Relaxed structures: P-6m2 WN(10-10) on Fm-3m NdSb(100)

5 cells of WN(10-10) on 2 of NdSb(100), with [1-21-6] along [001]; the film is strained by +0.4% and −1.1% in the plane and +0.6% along its normal. The learned potential PET-MAD placed the film on the substrate, for up to three pairs of terminations. DFT then relaxed up to 6 Å on each side of the interface, with the rest of the substrate held and the rest of the film rigid, and the same atoms of each slab alone.

The interface (25 N, 8 Nd, 8 Sb and 25 W atoms), relaxed in r2SCAN+rVV10:
66
Lattice="4.5158 4.5158 0 -4.5158 4.5158 0 0 0 38.4" pbc="T T F"
Sb -0.003 0.017 7.687
Sb -0.003 4.532 7.687
Nd -2.258 2.276 7.843
Nd 2.258 2.276 7.843
Nd 0 0.011 11.002
Sb -2.262 2.27 11.019
Sb 2.254 2.27 11.019
Nd 0 4.527 11.002
Sb -0.002 0.01 14.242
Nd -2.26 2.268 14.235
Nd 2.256 2.268 14.166
Sb -0.002 4.525 14.242
Sb 2.254 2.262 17.286
Sb -2.262 2.263 17.422
Nd -0.004 0.005 17.681
Nd -0.004 4.521 17.677
N -0.426 3.256 19.94
N -3.234 4.12 19.935
N 3.226 4.921 19.936
N 0.417 5.785 19.94
N 2.254 2.263 20.081
W -2.263 2.263 20.466
W 0.441 1.372 20.74
W 1.362 4.067 20.749
W -1.372 4.974 20.749
W -0.449 7.669 20.74
N -0.004 0.005 22.398
N 0.891 2.723 22.421
N -1.825 3.613 22.351
N 1.818 5.428 22.351
N -0.898 6.317 22.42
W -0.913 1.814 23.148
W 0.906 7.227 23.148
W 2.707 3.621 23.191
W -0.003 4.52 23.174
W -2.714 5.42 23.191
N 2.254 2.261 24.822
N -0.455 3.164 24.822
N -3.165 4.068 24.822
N 3.158 4.971 24.822
N 0.448 5.874 24.822
W 0.448 1.358 25.648
W -2.261 2.261 25.648
W 1.351 4.068 25.648
W -1.358 4.971 25.648
W -0.455 7.68 25.648
N -0.002 0.006 27.289
N 0.901 2.716 27.289
N -1.809 3.619 27.289
N 1.804 5.426 27.289
N -0.906 6.329 27.289
W -0.907 1.813 28.136
W 2.706 3.619 28.136
W -0.004 4.522 28.136
W -2.713 5.426 28.136
W 0.9 7.232 28.136
N 2.255 2.262 29.793
N -0.454 3.165 29.793
N -3.164 4.068 29.793
N 3.158 4.971 29.793
N 0.449 5.875 29.793
W 0.449 1.358 30.511
W -2.26 2.261 30.511
W 1.352 4.068 30.511
W -1.357 4.971 30.511
W -0.454 7.68 30.511

The strained slab of P-6m2 WN(10-10) alone (25 N and 25 W atoms), relaxed in r2SCAN+rVV10:
50
Lattice="4.5158 4.5158 0 -4.5158 4.5158 0 0 0 24" pbc="T T F"
N 2.248 2.264 6.736
N -0.462 3.167 6.736
N -3.171 4.071 6.736
N 3.151 4.974 6.736
N 0.442 5.877 6.736
W 0.444 1.361 7.451
W 1.347 4.07 7.451
W -1.362 4.973 7.451
W 2.25 6.78 7.451
W -0.459 7.683 7.451
N 0.891 2.716 9.11
N -1.818 3.62 9.11
N 4.504 4.523 9.11
N 1.795 5.426 9.11
N -0.915 6.329 9.11
W -0.915 1.814 9.889
W 2.697 3.62 9.889
W -0.012 4.523 9.889
W -2.722 5.426 9.889
W 0.891 7.233 9.889
N 2.247 2.263 11.549
N -0.463 3.167 11.549
N -3.172 4.07 11.549
N 3.15 4.973 11.549
N 0.44 5.876 11.549
W 0.44 1.36 12.375
W 1.343 4.07 12.375
W -1.366 4.973 12.375
W 2.247 6.779 12.375
W -0.463 7.682 12.375
N 0.893 2.718 14.015
N -1.817 3.621 14.015
N 4.506 4.524 14.015
N 1.796 5.428 14.015
N -0.913 6.331 14.015
W -0.915 1.815 14.862
W 2.698 3.621 14.862
W -0.011 4.524 14.862
W -2.721 5.428 14.862
W 0.892 7.234 14.862
N 2.248 2.264 16.52
N -0.462 3.167 16.52
N -3.171 4.07 16.52
N 3.151 4.973 16.52
N 0.441 5.877 16.52
W 0.441 1.36 17.238
W 1.345 4.07 17.238
W -1.365 4.973 17.238
W 2.248 6.779 17.238
W -0.462 7.682 17.238
